Crystal record: PdPtZnTe6 (P312)

This crystal was built from Pd2NiTe6 (P-31m; itself a constructed crystal) by replacing 50% of the Pd by Pt in an ordered pattern, then replacing Ni by Zn.

Method
PBEsol: plane-wave DFT (VASP), gave the structure
HSE06: hybrid DFT (VASP), at the PBEsol geometry
MACE-MPA-0: machine-learned potential, relaxed for itself

Computing times, on virtual CPUs of a shared Intel Xeon server
Method | k-points | One run
PBEsol (VASP) | 6×6×7 | not given
r2SCAN (GPAW) | 6×6×7 | 3.9 min on 8 CPUs
MS-B86bl (VASP) | 6×6×7 | not given
HSEsol (VASP) | 3×3×4 | not given
HSE06 (VASP) | 6×6×6 | not given
MACE-MPA-0 | n/a | under 1 s on 1 CPU
PBEsol+DMFT (w2dynamics) | 6×6×6 | not given
One run is the wall time to compute the 9-atom cell from scratch, at fixed geometry with those k-points, plus any analysis of its bands, orbitals and charges, which differs between methods. HSE06 (VASP) takes its exact exchange from every second k-point along each axis. DMFT's k-points and times are for primitive cells, which can have fewer atoms, and one run covers its bands and all the iterations of its loop.

HSE06 tends to make a metal's bands too wide and its moments too large, so a GGA is often nearer to measurement. The density of states is a broadened average over interpolated bands, and can be 20% or more from the value at the Fermi level itself.

Structure
The crystal is trigonal (P312). Its primitive cell in fractional coordinates:
a, b, c = 7.009, 7.009, 5.148 Å; α, β, γ = 90°, 90°, 120°
Zn 0 0 0
Pt 0.3333 0.6667 0
Pd 0.6667 0.3333 0
Te 0.3398 0.9976 0.2707
Te 0.6578 0.9976 0.7293
Te 0.0024 0.3422 0.2707
Te 0.0024 0.6602 0.7293
Te 0.6578 0.6602 0.2707
Te 0.3398 0.3422 0.7293

Properties
Method | Formation energy (eV/atom) | Volume per atom (Å³) | Bulk modulus (GPa) | Density of states at E_F (states/eV per atom)
PBEsol | −0.292 | 24.34 | n/a | 0.47
HSE06 | n/a | n/a | n/a | 0.38
MACE-MPA-0 | −0.315 | 25.98 | 48 | n/a

It has no band gap in PBEsol. It has none in HSE06 either. Dynamical mean-field theory (PBEsol+DMFT in w2dynamics; U = 5.1 eV and J = 0.7 eV on Pd d; a static U of 2 eV on Te p) describes the paramagnet at 600 K. Such results depend on U and J, and some true Mott insulators stay metals. The paramagnet is a Fermi liquid. It has a mass enhancement of 1.0 and no large unscreened d moment.

Stability
At 0 K, MACE-MPA-0 finds no imaginary vibration in a supercell of 72 atoms.